Relaxed structures from a DFT study of these cases:
- W (Im-3m)
- pseudomorphic W on Ag(111)

They can include metastable forms and reference structures, such as a clean host or a free molecule. Learned potentials proposed many of the starting structures, and made any amorphous part.

Whole layers (Ag8W), relaxed in r2SCAN+rVV10 with the first 2 atoms held:
9
Lattice="2.8829 0 0 1.4414 2.4966 0 0 0 38.5" pbc="T T F"
Ag 1.441 0.832 2
Ag 2.883 1.664 4.354
Ag 0 0 6.707
Ag 1.441 0.832 9.068
Ag 2.882 1.664 11.425
Ag 0 0 13.785
Ag 1.441 0.832 16.144
Ag 2.882 1.664 18.503
W 4.324 2.496 20.843

Whole layers (Ag8W), relaxed in r2SCAN+rVV10 with the first 2 atoms held:
9
Lattice="2.8829 0 0 1.4414 2.4966 0 0 0 38.5" pbc="T T F"
Ag 1.441 0.832 2
Ag 2.883 1.664 4.354
Ag 2.883 0.002 6.703
Ag 1.441 0.836 9.061
Ag 2.882 1.67 11.415
Ag 2.882 0.007 13.771
Ag 1.44 0.841 16.125
Ag 2.881 1.676 18.491
W 1.44 0.844 20.837

Whole layers (Ag8W), relaxed in PBEsol with the first 2 atoms held:
9
Lattice="2.8668 0 0 1.4334 2.4827 0 0 0 38.2848" pbc="T T F"
Ag 1.433 0.828 1.989
Ag 2.867 1.655 4.33
Ag 4.299 2.482 6.665
Ag 1.432 0.827 9.009
Ag 2.865 1.654 11.351
Ag 4.298 2.482 13.693
Ag 1.432 0.827 16.035
Ag 2.866 1.655 18.383
W 0 0 20.702

Whole layers (Ag8W), relaxed in rev-vdW-DF2 with the first 2 atoms held:
9
Lattice="2.9051 0 0 1.4526 2.5159 0 0 0 38.7976" pbc="T T F"
Ag 1.453 0.839 2.015
Ag 2.905 1.677 4.388
Ag 0 0 6.755
Ag 1.452 0.839 9.129
Ag 2.905 1.677 11.502
Ag 1.452 2.516 13.876
Ag 1.452 0.838 16.25
Ag 2.905 1.677 18.625
W 1.452 2.515 20.961

Whole layers (Ag8W), relaxed in RPBE with the first 2 atoms held:
9
Lattice="2.9775 0 0 1.4888 2.5786 0 0 0 39.7643" pbc="T T F"
Ag 1.489 0.86 2.066
Ag 2.978 1.719 4.497
Ag 0 0 6.921
Ag 1.489 0.859 9.354
Ag 2.977 1.719 11.785
Ag 1.488 2.578 14.22
Ag 1.488 0.859 16.657
Ag 2.977 1.719 19.092
W 1.488 2.578 21.441

Whole layers (Ag8W2), relaxed in r2SCAN+rVV10 with the first 2 atoms held:
10
Lattice="2.8829 0 0 1.4414 2.4966 0 0 0 38.5" pbc="T T F"
Ag 1.441 0.832 2
Ag 2.883 1.664 4.354
Ag 4.319 2.494 6.705
Ag 1.431 0.826 9.064
Ag 2.869 1.657 11.419
Ag 4.308 2.488 13.779
Ag 1.427 0.824 16.139
Ag 2.875 1.66 18.495
W 0.016 0.009 20.9
W 0.961 0.555 23.138

Whole layers (Ag8W2), relaxed in PBEsol with the first 2 atoms held:
10
Lattice="2.8668 0 0 1.4334 2.4827 0 0 0 38.2848" pbc="T T F"
Ag 1.433 0.828 1.989
Ag 2.867 1.655 4.33
Ag 2.868 0.003 6.666
Ag 1.435 0.833 9.012
Ag 2.868 1.664 11.355
Ag 2.867 0.013 13.702
Ag 1.433 0.843 16.048
Ag 2.857 1.676 18.392
W 0.019 0.003 20.782
W 0.814 1.4 22.91

Whole layers (Ag8W2), relaxed in rev-vdW-DF2 with the first 2 atoms held:
10
Lattice="2.9051 0 0 1.4526 2.5159 0 0 0 38.7976" pbc="T T F"
Ag 1.453 0.839 2.015
Ag 2.905 1.677 4.388
Ag 0.004 0.002 6.757
Ag 1.461 0.842 9.137
Ag 2.918 1.683 11.512
Ag 0.016 0.009 13.892
Ag 1.472 0.852 16.271
Ag 2.922 1.698 18.644
W 1.518 2.515 21.065
W 0.788 1.263 23.107

Whole layers (Ag8W2), relaxed in RPBE with the first 2 atoms held:
10
Lattice="2.9775 0 0 1.4888 2.5786 0 0 0 39.7643" pbc="T T F"
Ag 1.489 0.86 2.066
Ag 2.978 1.719 4.497
Ag 1.488 2.578 6.923
Ag 1.487 0.858 9.36
Ag 2.975 1.717 11.793
Ag 4.462 2.577 14.234
Ag 1.481 0.859 16.673
Ag 2.961 1.724 19.104
W 1.524 2.555 21.557
W 0.776 1.268 23.561

Whole layers (Ag8W2), relaxed in r2SCAN+rVV10 with the first 2 atoms held:
10
Lattice="2.8829 0 0 1.4414 2.4966 0 0 0 38.5" pbc="T T F"
Ag 1.441 0.832 2
Ag 2.883 1.664 4.354
Ag 2.875 0.004 6.705
Ag 1.425 0.84 9.066
Ag 2.857 1.676 11.422
Ag 2.848 0.016 13.783
Ag 1.399 0.852 16.142
Ag 2.828 1.69 18.494
W 2.858 0.007 20.912
W 3.577 1.26 22.957

Whole layers (Ag8W3), relaxed in r2SCAN+rVV10 with the first 2 atoms held:
11
Lattice="2.8829 0 0 1.4414 2.4966 0 0 0 38.5" pbc="T T F"
Ag 1.441 0.832 2
Ag 2.883 1.664 4.354
Ag 2.884 0.003 6.707
Ag 1.443 0.837 9.068
Ag 2.885 1.673 11.425
Ag 2.884 0.013 13.788
Ag 1.443 0.849 16.15
Ag 2.882 1.687 18.504
W 2.876 0.026 20.888
W 3.57 1.29 23.1
W 2.82 0.059 25.244

Whole layers (Ag8W3), relaxed in PBEsol with the first 2 atoms held:
11
Lattice="2.8668 0 0 1.4334 2.4827 0 0 0 38.2848" pbc="T T F"
Ag 1.433 0.828 1.989
Ag 2.867 1.655 4.33
Ag 2.866 0 6.666
Ag 1.433 0.828 9.012
Ag 2.866 1.657 11.355
Ag 2.865 0.003 13.702
Ag 1.433 0.831 16.05
Ag 2.866 1.659 18.395
W 0.005 0.001 20.758
W 3.541 1.27 22.975
W 2.778 0.056 25.123

Whole layers (Ag8W3), relaxed in rev-vdW-DF2 with the first 2 atoms held:
11
Lattice="2.9051 0 0 1.4526 2.5159 0 0 0 38.7976" pbc="T T F"
Ag 1.453 0.839 2.015
Ag 2.905 1.677 4.388
Ag 0 0 6.756
Ag 1.453 0.838 9.133
Ag 2.906 1.676 11.508
Ag 1.452 2.515 13.887
Ag 1.455 0.836 16.267
Ag 2.906 1.675 18.639
W 1.461 2.508 21.021
W 3.594 1.277 23.233
W 2.822 0.045 25.376

Whole layers (Ag8W3), relaxed in RPBE with the first 2 atoms held:
11
Lattice="2.9775 0 0 1.4888 2.5786 0 0 0 39.7643" pbc="T T F"
Ag 1.489 0.86 2.066
Ag 2.978 1.719 4.497
Ag 1.497 2.578 6.921
Ag 1.505 0.859 9.356
Ag 3.002 1.719 11.788
Ag 0.032 0.001 14.227
Ag 1.53 0.86 16.669
Ag 3.022 1.721 19.1
W 1.541 2.576 21.502
W 0.765 1.306 23.705
W 2.963 0.036 25.831

Whole layers (Ag8W), relaxed in r2SCAN+rVV10 with the first 2 atoms held:
9
Lattice="2.8829 0 0 1.4414 2.4966 0 0 0 38.5" pbc="T T F"
Ag 1.441 0.832 2
Ag 2.883 1.664 4.354
Ag 0 0 6.706
Ag 1.442 0.832 9.066
Ag 2.883 1.665 11.421
Ag 0.001 0 13.791
Ag 1.442 0.833 16.145
W 2.884 1.665 18.504
Ag 0.001 0 20.851

Whole layers (Ag8W), relaxed in r2SCAN+rVV10 with the first 2 atoms held:
9
Lattice="2.8829 0 0 1.4414 2.4966 0 0 0 38.5" pbc="T T F"
Ag 1.441 0.832 2
Ag 2.883 1.664 4.354
Ag 2.883 0.001 6.707
Ag 1.441 0.834 9.066
Ag 2.883 1.667 11.422
Ag 2.883 0.004 13.793
Ag 1.441 0.836 16.151
W 2.883 1.668 18.502
Ag 1.441 0.837 20.844

Whole layers (Ag8W), relaxed in PBEsol with the first 2 atoms held:
9
Lattice="2.8668 0 0 1.4334 2.4827 0 0 0 38.2848" pbc="T T F"
Ag 1.433 0.828 1.989
Ag 2.867 1.655 4.33
Ag 2.867 0.001 6.667
Ag 1.433 0.83 9.012
Ag 2.867 1.659 11.354
Ag 2.867 0.005 13.71
Ag 1.433 0.833 16.058
W 2.866 1.662 18.386
Ag 1.433 0.834 20.708

Whole layers (Ag8W), relaxed in rev-vdW-DF2 with the first 2 atoms held:
9
Lattice="2.9051 0 0 1.4526 2.5159 0 0 0 38.7976" pbc="T T F"
Ag 1.453 0.839 2.015
Ag 2.905 1.677 4.388
Ag 1.453 2.515 6.757
Ag 1.453 0.838 9.134
Ag 2.905 1.676 11.508
Ag 1.453 2.515 13.898
Ag 1.453 0.837 16.274
W 2.906 1.676 18.62
Ag 1.453 0.837 20.962

Whole layers (Ag8W), relaxed in RPBE with the first 2 atoms held:
9
Lattice="2.9775 0 0 1.4888 2.5786 0 0 0 39.7643" pbc="T T F"
Ag 1.489 0.86 2.066
Ag 2.978 1.719 4.497
Ag 1.489 2.578 6.922
Ag 1.489 0.858 9.356
Ag 2.978 1.717 11.789
Ag 1.489 2.577 14.244
Ag 1.489 0.857 16.68
W 2.978 1.717 19.044
Ag 1.489 0.857 21.394
